Relaxed structures: Cmcm Gd3NbO7(100) on Pnma Ca2Si(011)

1 cell of Gd3NbO7(100) on 1 of Ca2Si(011), with [001] along [100]; the film is strained by +1.0% and −3.2% in the plane and +1.1% along its normal. The learned potential PET-MAD placed the film on the substrate, for up to three pairs of terminations. DFT then relaxed up to 6 Å on each side of the interface, with the rest of the substrate held and the rest of the film rigid, and the same atoms of each slab alone.

The interface (48 Ca, 30 Gd, 10 Nb, 70 O and 24 Si atoms), relaxed in r2SCAN+rVV10:
182
Lattice="7.5898 0 0 0 10.2027 0 0 0 57.6" pbc="T T F"
Ca 3.218 3.831 6.937
Ca 0.566 8.937 6.945
Ca 6.279 1.594 7.635
Ca 5.104 6.696 7.635
Si 1.706 1.427 7.886
Si 2.087 6.526 7.883
Si 5.488 4.102 9.013
Si 5.892 9.206 9.015
Ca 0.838 4.049 9.058
Ca 2.957 9.148 9.054
Ca 3.777 2.068 10.28
Ca 0.018 7.175 10.284
Ca 0.188 0.818 10.757
Ca 3.606 5.918 10.756
Ca 6.418 3.941 11.888
Ca 4.967 9.042 11.888
Si 1.874 3.711 12.01
Si 1.921 8.812 12.01
Si 5.669 1.395 13.248
Si 5.716 6.496 13.248
Ca 2.623 1.166 13.371
Ca 1.172 6.267 13.371
Ca 3.94 4.253 14.447
Ca 7.444 9.355 14.447
Ca 0.145 3.12 15.053
Ca 3.65 8.221 15.053
Ca 4.967 1.106 16.129
Ca 6.418 6.207 16.129
Si 1.921 0.877 16.252
Si 1.874 5.978 16.252
Si 5.669 3.662 17.489
Si 5.716 8.763 17.489
Ca 2.623 3.432 17.612
Ca 1.172 8.534 17.612
Ca 7.444 1.419 18.688
Ca 3.94 6.52 18.688
Ca 3.65 0.285 19.294
Ca 0.145 5.386 19.294
Ca 4.967 3.373 20.37
Ca 6.418 8.474 20.37
Si 1.921 3.143 20.493
Si 1.874 8.245 20.493
Si 5.716 0.827 21.73
Si 5.669 5.928 21.73
Ca 1.172 0.598 21.853
Ca 2.623 5.699 21.853
Ca 7.444 3.685 22.929
Ca 3.94 8.787 22.929
Ca 3.65 2.552 23.535
Ca 0.145 7.653 23.535
Ca 6.418 0.538 24.611
Ca 4.967 5.639 24.611
Si 1.874 0.309 24.734
Si 1.921 5.41 24.734
Si 5.716 3.094 25.972
Si 5.669 8.195 25.972
Ca 1.136 2.857 26.06
Ca 2.633 7.982 26.086
Ca 3.899 0.848 27.027
Ca 7.556 5.905 27.144
Ca 3.521 4.886 27.85
Ca 0.123 9.977 27.861
Si 1.708 2.709 28.876
Ca 6.121 2.834 28.892
Si 2.049 7.706 28.937
Ca 5.129 7.882 28.897
Ca 2.736 0.199 30.098
Si 5.653 0.255 30.391
Ca 1.165 5.284 30.591
Si 5.601 5.214 30.697
Gd 0.292 2.053 31.605
O 1.456 0.261 31.802
Ca 7.571 8.41 31.825
Gd 3.673 7.604 31.987
Ca 3.961 2.953 32.115
O 1.522 6.733 32.329
O 1.86 3.921 32.388
O 5.736 7.436 33.08
Nb 5.679 5.545 33.469
O 7.323 1.691 33.611
O 3.643 6.011 33.645
O 3.511 8.982 33.607
Nb 1.807 5.355 33.748
O 3.663 1.498 33.764
O 7.458 4.989 33.853
O 7.504 9.213 33.924
Gd 5.518 0.166 33.956
Gd 1.776 0.213 34.056
O 5.063 3.841 34.165
Gd 7.383 3.1 35.311
O 1.944 4.101 35.252
O 1.599 6.617 35.291
Gd 3.705 7.618 35.445
O 5.661 6.275 35.486
Gd 3.65 2.676 35.656
Gd 7.332 7.887 35.655
O 1.454 1.582 35.977
O 5.781 1.596 35.977
O 5.282 9.189 35.98
O 2.098 9.192 36.084
O 3.774 4.023 37.402
O 7.377 4.027 37.398
Gd 1.758 5.383 37.411
O 7.432 9.824 37.438
Nb 1.762 0.294 37.462
Nb 5.575 0.321 37.48
O 3.658 0.979 37.454
O 3.612 6.742 37.519
O 7.502 6.759 37.537
Gd 5.568 5.468 37.671
O 1.525 1.619 38.932
O 5.791 1.618 38.932
O 1.994 9.241 38.936
O 5.317 9.239 38.935
Gd 3.658 2.707 39.215
Gd 7.45 8.15 39.217
Gd 7.452 3.048 39.471
Gd 3.656 7.809 39.475
O 1.994 4.136 39.755
O 5.32 4.136 39.754
O 1.522 6.721 39.757
O 5.791 6.719 39.756
Gd 1.759 0.329 41.221
Gd 5.553 0.327 41.224
O 3.657 1.653 41.223
O 7.45 1.745 41.222
O 7.452 4.754 41.224
Nb 1.759 5.427 41.222
Nb 5.554 5.428 41.222
O 3.657 6.103 41.219
O 3.658 9.114 41.223
O 7.451 9.206 41.221
O 1.994 4.139 42.691
O 5.317 4.138 42.69
O 1.525 6.721 42.687
O 5.791 6.719 42.687
Gd 7.45 3.049 42.972
Gd 3.658 7.809 42.97
Gd 3.656 2.708 43.23
Gd 7.452 8.149 43.227
O 1.522 1.62 43.512
O 5.791 1.618 43.511
O 1.994 9.238 43.511
O 5.32 9.238 43.509
Nb 1.759 0.326 44.977
Nb 5.554 0.327 44.978
O 3.657 1.002 44.975
O 3.658 4.013 44.978
O 7.451 4.105 44.977
Gd 1.759 5.431 44.976
Gd 5.553 5.428 44.979
O 3.657 6.754 44.979
O 7.45 6.846 44.977
O 7.452 9.855 44.979
O 5.9 1.614 46.427
O 2.093 9.253 46.408
O 1.476 1.604 46.45
O 5.219 9.298 46.469
Gd 3.78 2.648 46.707
Gd 7.306 8.146 46.762
Gd 7.439 3.077 46.954
O 5.659 6.655 47.024
Gd 3.679 7.788 47.011
O 2.077 4.115 47.235
O 5.364 4.136 47.181
O 1.481 6.782 47.379
Gd 1.839 0.287 48.346
O 7.497 9.508 48.373
O 3.673 1.512 48.5
O 7.492 4.786 48.521
Nb 1.87 5.371 48.573
Gd 5.687 0.499 48.742
Nb 5.552 5.446 48.687
O 3.658 6.095 48.798
O 3.404 8.919 48.931
O 7.565 1.984 49.026
O 6.094 6.948 49.686
O 5.489 4.231 50.15
Gd 7.477 3.565 50.365
O 1.659 4.832 50.37
Gd 4.538 8.152 50.508
O 5.444 9.909 50.715

The strained slab of Cmcm Gd3NbO7(100) alone (30 Gd, 10 Nb and 70 O atoms), relaxed in r2SCAN+rVV10:
110
Lattice="7.5898 0 0 0 10.2027 0 0 0 32" pbc="T T F"
O 1.719 0.969 6.354
Gd 0.779 2.74 6.597
Gd 3.7 7.357 6.731
O 5.491 6.083 6.752
O 1.707 6.609 6.981
O 2.326 3.88 7.55
O 3.823 8.9 8.137
O 7.404 1.824 8.247
O 7.495 4.816 8.35
Gd 1.794 0.197 8.394
Nb 1.792 5.441 8.469
Nb 5.662 5.477 8.528
O 3.715 6.109 8.606
O 7.43 9.237 8.627
Gd 5.611 0.341 8.817
O 3.655 1.307 8.799
O 5.23 3.862 9.303
O 5.869 6.597 10.022
O 1.588 6.719 10.004
Gd 7.45 3.118 10.132
O 1.869 4.233 10.176
Gd 3.683 7.787 10.227
Gd 3.531 2.74 10.379
Gd 7.543 8.193 10.505
O 1.41 1.596 10.747
O 5.871 1.626 10.776
O 2.097 9.263 10.8
O 5.314 9.274 10.772
Gd 1.771 5.441 12.149
Nb 1.771 0.38 12.216
O 3.667 1.06 12.212
O 3.804 4.084 12.191
O 7.37 4.096 12.19
O 3.686 6.814 12.235
O 7.464 9.893 12.241
Nb 5.563 0.394 12.254
O 7.486 6.819 12.284
Gd 5.591 5.509 12.477
O 1.544 1.677 13.699
O 5.81 1.676 13.699
O 2.014 9.299 13.703
O 5.337 9.297 13.702
Gd 3.677 2.765 13.982
Gd 7.47 8.208 13.984
Gd 7.472 3.106 14.239
Gd 3.676 7.867 14.242
O 2.013 4.194 14.522
O 5.34 4.194 14.521
O 1.542 6.779 14.524
O 5.811 6.777 14.523
Gd 1.779 0.387 15.988
Gd 5.573 0.385 15.991
O 3.676 1.711 15.991
O 7.47 1.802 15.989
O 7.472 4.812 15.991
Nb 1.779 5.485 15.989
Nb 5.574 5.486 15.989
O 3.676 6.161 15.987
O 3.678 9.172 15.99
O 7.471 9.264 15.989
O 2.014 4.197 17.459
O 5.337 4.196 17.457
O 1.544 6.779 17.454
O 5.81 6.777 17.454
Gd 7.47 3.107 17.739
Gd 3.677 7.866 17.737
Gd 3.676 2.765 17.998
Gd 7.472 8.207 17.994
O 1.542 1.678 18.279
O 5.811 1.676 18.278
O 2.013 9.296 18.278
O 5.34 9.296 18.276
Nb 1.779 0.384 19.744
Nb 5.574 0.385 19.745
O 3.676 1.059 19.742
O 3.678 4.071 19.745
O 7.471 4.163 19.744
Gd 1.779 5.488 19.743
Gd 5.573 5.486 19.746
O 3.676 6.812 19.746
O 7.47 6.904 19.744
O 7.472 9.913 19.747
O 1.496 1.661 21.217
O 5.919 1.672 21.194
O 2.113 9.311 21.175
O 5.239 9.355 21.236
Gd 3.799 2.706 21.474
Gd 7.326 8.204 21.529
Gd 7.458 3.134 21.721
O 5.679 6.713 21.791
Gd 3.699 7.846 21.778
O 5.384 4.193 21.948
O 2.097 4.173 22.002
O 1.501 6.839 22.147
Gd 1.858 0.345 23.114
O 7.517 9.566 23.14
O 3.693 1.569 23.267
O 7.511 4.844 23.288
Nb 1.89 5.429 23.34
Gd 5.707 0.556 23.509
Nb 5.571 5.503 23.454
O 3.678 6.153 23.565
O 3.423 8.977 23.698
O 7.585 2.042 23.793
O 6.114 7.006 24.453
O 5.508 4.289 24.918
Gd 7.497 3.623 25.133
O 1.679 4.89 25.137
Gd 4.558 8.209 25.275
O 5.464 9.967 25.482

The strained slab of Cmcm Gd3NbO7(100) alone (30 Gd, 10 Nb and 70 O atoms), relaxed in r2SCAN+rVV10:
110
Lattice="7.5898 0 0 0 10.2027 0 0 0 32" pbc="T T F"
Gd 7.316 3.243 6.798
Gd 3.522 7.392 6.798
O 1.76 3.944 7.077
O 5.282 3.94 7.08
O 1.485 6.7 7.085
O 5.557 6.697 7.083
O 7.316 1.715 8.198
O 3.522 8.92 8.198
Nb 1.623 5.319 8.375
Nb 5.419 5.317 8.375
O 7.316 4.716 8.485
O 3.521 5.916 8.484
O 3.523 1.376 8.675
O 7.318 9.259 8.677
Gd 1.627 0.214 8.846
Gd 5.421 0.217 8.846
O 1.817 4.063 9.993
O 5.226 4.061 9.995
O 1.431 6.572 9.996
O 5.612 6.571 9.995
Gd 7.317 3.033 10.21
Gd 3.522 7.601 10.21
Gd 3.52 2.675 10.435
Gd 7.315 7.959 10.435
O 1.293 1.465 10.755
O 5.753 1.465 10.756
O 1.958 9.17 10.756
O 5.087 9.169 10.755
O 3.521 0.91 12.214
O 7.317 3.95 12.211
Gd 1.624 5.317 12.171
Gd 5.418 5.315 12.168
O 3.522 6.681 12.21
O 7.316 9.724 12.213
Nb 1.616 0.215 12.261
Nb 5.411 0.217 12.261
O 3.521 3.96 12.256
O 7.316 6.672 12.257
O 1.387 1.506 13.699
O 5.654 1.504 13.7
O 1.86 9.127 13.696
O 5.184 9.126 13.696
Gd 3.52 2.595 13.981
Gd 7.317 8.038 13.979
Gd 7.316 2.936 14.239
Gd 3.522 7.697 14.235
O 1.861 4.026 14.52
O 5.181 4.024 14.521
O 1.39 6.609 14.518
O 5.653 6.609 14.519
Gd 1.623 0.216 15.988
Gd 5.419 0.213 15.985
O 3.521 1.539 15.985
O 7.318 1.631 15.987
O 7.316 4.642 15.983
Nb 1.624 5.317 15.986
Nb 5.419 5.318 15.986
O 3.522 5.991 15.988
O 3.52 9.001 15.986
O 7.316 9.092 15.988
O 1.86 4.026 17.451
O 5.184 4.024 17.451
O 1.387 6.607 17.454
O 5.654 6.606 17.455
Gd 7.317 2.937 17.734
Gd 3.52 7.696 17.736
Gd 3.522 2.596 17.991
Gd 7.316 8.038 17.994
O 1.39 1.507 18.273
O 5.653 1.507 18.274
O 1.861 9.127 18.275
O 5.181 9.125 18.276
Nb 1.624 0.216 19.742
Nb 5.419 0.216 19.741
O 3.522 0.89 19.744
O 3.52 3.899 19.741
O 7.316 3.991 19.743
Gd 1.623 5.317 19.743
Gd 5.419 5.315 19.74
O 3.521 6.64 19.741
O 7.318 6.732 19.742
O 7.316 9.744 19.739
O 1.282 1.469 21.221
O 5.761 1.469 21.22
O 1.965 9.164 21.219
O 5.077 9.165 21.219
Gd 3.521 2.692 21.547
Gd 7.319 7.937 21.546
Gd 7.316 3.035 21.726
Gd 3.522 7.596 21.722
O 1.81 4.047 21.944
O 5.232 4.047 21.947
O 1.44 6.579 21.937
O 5.603 6.579 21.933
Gd 1.626 0.213 23.094
Gd 5.421 0.214 23.093
O 3.524 1.334 23.228
O 7.319 9.299 23.224
O 7.318 4.723 23.424
O 3.523 5.907 23.427
Nb 5.424 5.322 23.548
Nb 1.628 5.314 23.551
O 7.309 1.734 23.729
O 3.515 8.898 23.726
O 1.506 6.7 24.84
O 5.537 6.711 24.832
O 1.738 3.94 24.852
O 5.306 3.951 24.857
Gd 7.313 3.258 25.094
Gd 3.519 7.376 25.091

The interface (48 Ca, 30 Gd, 10 Nb, 70 O and 24 Si atoms), relaxed in r2SCAN+rVV10:
182
Lattice="7.5898 0 0 0 10.2027 0 0 0 57.6" pbc="T T F"
Ca 3.218 3.831 6.996
Ca 0.566 8.937 7.004
Ca 6.279 1.594 7.694
Ca 5.104 6.696 7.694
Si 1.706 1.427 7.945
Si 2.087 6.526 7.942
Ca 0.838 4.049 9.117
Si 5.488 4.102 9.072
Ca 2.957 9.148 9.113
Si 5.892 9.206 9.074
Ca 3.777 2.068 10.339
Ca 0.018 7.175 10.343
Ca 0.188 0.818 10.816
Ca 3.606 5.918 10.815
Ca 6.418 3.941 11.947
Ca 4.967 9.042 11.947
Si 1.874 3.711 12.069
Si 1.921 8.812 12.069
Si 5.669 1.395 13.307
Si 5.716 6.496 13.307
Ca 2.623 1.166 13.43
Ca 1.172 6.267 13.43
Ca 3.94 4.253 14.506
Ca 7.444 9.355 14.506
Ca 0.145 3.12 15.112
Ca 3.65 8.221 15.112
Ca 4.967 1.106 16.188
Ca 6.418 6.207 16.188
Si 1.921 0.877 16.311
Si 1.874 5.978 16.311
Si 5.669 3.662 17.548
Si 5.716 8.763 17.548
Ca 2.623 3.432 17.671
Ca 1.172 8.534 17.671
Ca 7.444 1.419 18.747
Ca 3.94 6.52 18.747
Ca 3.65 0.285 19.353
Ca 0.145 5.386 19.353
Ca 4.967 3.373 20.429
Ca 6.418 8.474 20.429
Si 1.921 3.143 20.552
Si 1.874 8.245 20.552
Si 5.716 0.827 21.79
Si 5.669 5.928 21.79
Ca 1.172 0.598 21.912
Ca 2.623 5.699 21.912
Ca 7.444 3.685 22.988
Ca 3.94 8.787 22.988
Ca 3.65 2.552 23.594
Ca 0.145 7.653 23.594
Ca 6.418 0.538 24.671
Ca 4.967 5.639 24.671
Si 1.874 0.309 24.793
Si 1.921 5.41 24.793
Si 5.716 3.094 26.031
Si 5.669 8.195 26.031
Ca 1.152 2.904 26.153
Ca 2.613 7.935 26.174
Ca 3.871 0.84 27.071
Ca 7.417 5.904 27.386
Ca 0.193 9.941 27.756
Ca 3.712 4.851 27.873
Ca 5.079 8.029 28.93
Si 1.821 2.631 28.995
Ca 6.253 2.72 28.972
Si 1.987 7.811 29.072
Si 5.756 5.399 30.049
Ca 2.524 0.199 30.222
Ca 1.438 5.171 30.544
Si 5.487 0.217 30.822
Ca 7.334 7.549 32.04
Gd 3.725 7.677 32.021
Ca 7.531 2.461 32.064
Gd 3.9 2.991 32.094
O 1.934 6.493 32.435
O 1.714 3.822 32.453
O 5.881 3.636 32.948
O 5.341 6.722 33.048
O 3.578 1.558 33.728
O 7.565 8.867 33.819
Nb 1.788 5.146 33.941
O 3.647 8.928 33.902
O 7.553 1.377 34.019
O 3.716 4.574 33.959
O 7.513 5.696 34.02
Gd 5.658 0.054 34.051
Nb 5.621 5.148 34.092
Gd 1.789 0.052 34.329
O 2.106 6.481 35.316
O 1.574 3.891 35.418
Gd 7.538 7.475 35.624
Gd 3.687 2.842 35.652
O 5.748 3.915 35.668
O 5.477 6.382 35.692
Gd 3.787 7.846 35.949
Gd 7.456 2.478 35.974
O 2.069 1.328 36.249
O 5.316 1.293 36.175
O 1.574 8.986 36.25
O 5.895 9.01 36.189
Nb 5.633 0.058 37.709
O 7.508 0.734 37.694
O 3.677 3.799 37.704
O 7.538 3.793 37.74
Gd 5.613 5.166 37.701
O 3.661 6.547 37.717
O 7.565 6.53 37.694
O 3.724 9.587 37.697
Nb 1.841 0.05 37.753
Gd 1.814 5.154 37.821
O 2.051 1.345 39.181
O 5.374 1.346 39.179
O 1.582 8.966 39.177
O 5.847 8.968 39.176
Gd 7.507 2.435 39.462
Gd 3.714 7.878 39.46
Gd 3.713 2.777 39.72
Gd 7.509 7.537 39.716
O 1.579 3.865 40.002
O 5.848 3.866 40.001
O 2.05 6.449 40
O 5.377 6.449 39.999
Gd 1.816 0.054 41.466
Gd 5.61 0.056 41.469
O 7.508 1.379 41.466
O 3.715 1.472 41.468
O 3.713 4.483 41.464
Nb 1.816 5.158 41.466
Nb 5.611 5.158 41.467
O 7.509 5.832 41.469
O 7.507 8.841 41.467
O 3.714 8.933 41.468
O 1.582 3.865 42.932
O 5.847 3.867 42.932
O 2.051 6.446 42.936
O 5.374 6.448 42.935
Gd 3.714 2.777 43.215
Gd 7.507 7.537 43.217
Gd 7.509 2.436 43.472
Gd 3.713 7.878 43.475
O 2.05 1.348 43.755
O 5.377 1.348 43.754
O 1.579 8.966 43.757
O 5.848 8.968 43.756
Nb 1.816 0.057 45.222
Nb 5.611 0.056 45.223
O 7.509 0.73 45.224
O 7.507 3.74 45.222
O 3.714 3.832 45.224
Gd 1.816 5.155 45.221
Gd 5.61 5.157 45.224
O 7.508 6.481 45.222
O 3.715 6.573 45.223
O 3.713 9.584 45.22
O 2.104 1.342 46.688
O 5.323 1.342 46.688
O 1.516 9.015 46.709
O 5.91 9.014 46.708
Gd 7.508 2.548 46.973
Gd 3.713 7.775 46.983
Gd 7.509 7.477 47.194
Gd 3.714 2.899 47.369
O 1.977 6.43 47.365
O 5.447 6.433 47.373
O 1.601 3.894 47.478
O 5.824 3.896 47.472
Gd 1.978 0.088 48.576
Gd 5.453 0.087 48.577
O 3.715 9.024 48.729
O 3.714 4.721 48.87
O 7.508 5.881 48.882
O 3.714 1.425 49.007
O 7.513 1.382 48.984
Nb 1.879 5.274 49.015
Nb 5.55 5.27 49.016
O 7.5 8.886 49.205
O 1.428 3.924 50.329
O 5.997 3.904 50.314
O 5.477 6.643 50.298
O 1.954 6.664 50.278
Gd 7.508 7.316 50.526
Gd 7.513 2.634 50.645

The strained slab of Cmcm Gd3NbO7(100) alone (30 Gd, 10 Nb and 70 O atoms), relaxed in r2SCAN+rVV10:
110
Lattice="7.5898 0 0 0 10.2027 0 0 0 32" pbc="T T F"
Gd 3.711 7.75 6.685
Gd 3.71 3.042 6.834
O 1.66 3.722 7.084
O 5.76 3.722 7.083
O 2.22 6.45 7.13
O 5.201 6.45 7.13
O 3.711 1.456 8.182
Nb 1.746 5.063 8.396
Nb 5.675 5.063 8.396
O 3.71 8.958 8.398
O 7.505 8.953 8.36
O 3.71 4.452 8.514
O 7.505 5.63 8.503
O 7.506 1.376 8.679
Gd 1.67 0.08 8.839
Gd 5.751 0.081 8.839
O 1.631 3.908 10.034
O 5.789 3.909 10.034
O 2.027 6.425 9.955
O 5.393 6.425 9.955
Gd 7.505 7.456 10.017
Gd 3.71 2.853 10.237
Gd 7.505 2.536 10.514
Gd 3.71 7.81 10.454
O 1.531 9.008 10.744
O 5.889 9.008 10.744
O 2.103 1.323 10.756
O 5.319 1.324 10.755
Gd 1.796 5.216 12.136
Gd 5.624 5.216 12.139
O 7.504 0.753 12.22
O 3.71 3.83 12.207
O 3.71 6.564 12.225
O 7.505 6.589 12.16
O 3.709 9.586 12.217
Nb 1.801 0.056 12.259
Nb 5.601 0.053 12.259
O 7.505 3.858 12.278
O 2.047 1.357 13.696
O 5.37 1.358 13.694
O 1.578 8.978 13.691
O 5.844 8.98 13.691
Gd 7.503 2.447 13.976
Gd 3.711 7.89 13.975
Gd 3.709 2.789 14.235
Gd 7.505 7.55 14.231
O 1.575 3.877 14.517
O 5.844 3.878 14.516
O 2.046 6.461 14.515
O 5.373 6.461 14.514
Gd 1.812 0.066 15.98
Gd 5.606 0.068 15.984
O 7.504 1.391 15.981
O 3.711 1.484 15.982
O 3.71 4.495 15.979
Nb 1.812 5.17 15.981
Nb 5.607 5.17 15.982
O 7.505 5.843 15.984
O 3.71 8.945 15.983
O 7.503 8.853 15.982
O 1.578 3.877 17.447
O 5.844 3.879 17.447
O 5.37 6.46 17.45
O 2.047 6.458 17.451
Gd 3.711 2.789 17.73
Gd 7.503 7.549 17.732
Gd 7.505 2.448 17.986
Gd 3.709 7.89 17.99
O 2.046 1.36 18.27
O 5.373 1.36 18.269
O 1.575 8.978 18.272
O 5.844 8.98 18.271
Nb 1.812 0.069 19.737
Nb 5.607 0.068 19.738
O 7.505 0.742 19.739
O 3.71 3.844 19.738
O 7.503 3.752 19.737
Gd 1.812 5.167 19.736
Gd 5.606 5.17 19.739
O 7.504 6.493 19.736
O 3.711 6.585 19.738
O 3.71 9.596 19.735
O 2.1 1.354 21.202
O 5.319 1.354 21.203
O 1.512 9.027 21.224
O 5.906 9.026 21.223
Gd 7.504 2.56 21.488
Gd 3.71 7.787 21.497
Gd 7.505 7.489 21.709
Gd 3.71 2.911 21.884
O 1.974 6.442 21.88
O 5.443 6.445 21.887
O 1.597 3.906 21.993
O 5.821 3.908 21.987
Gd 1.974 0.1 23.091
Gd 5.449 0.099 23.092
O 3.711 9.036 23.244
O 3.71 4.732 23.385
O 7.504 5.893 23.397
O 3.71 1.437 23.522
O 7.509 1.394 23.499
Nb 1.875 5.286 23.53
Nb 5.546 5.282 23.531
O 7.497 8.898 23.72
O 1.424 3.936 24.844
O 5.993 3.916 24.829
O 1.95 6.676 24.793
O 5.474 6.655 24.813
Gd 7.504 7.328 25.041
Gd 7.509 2.646 25.16
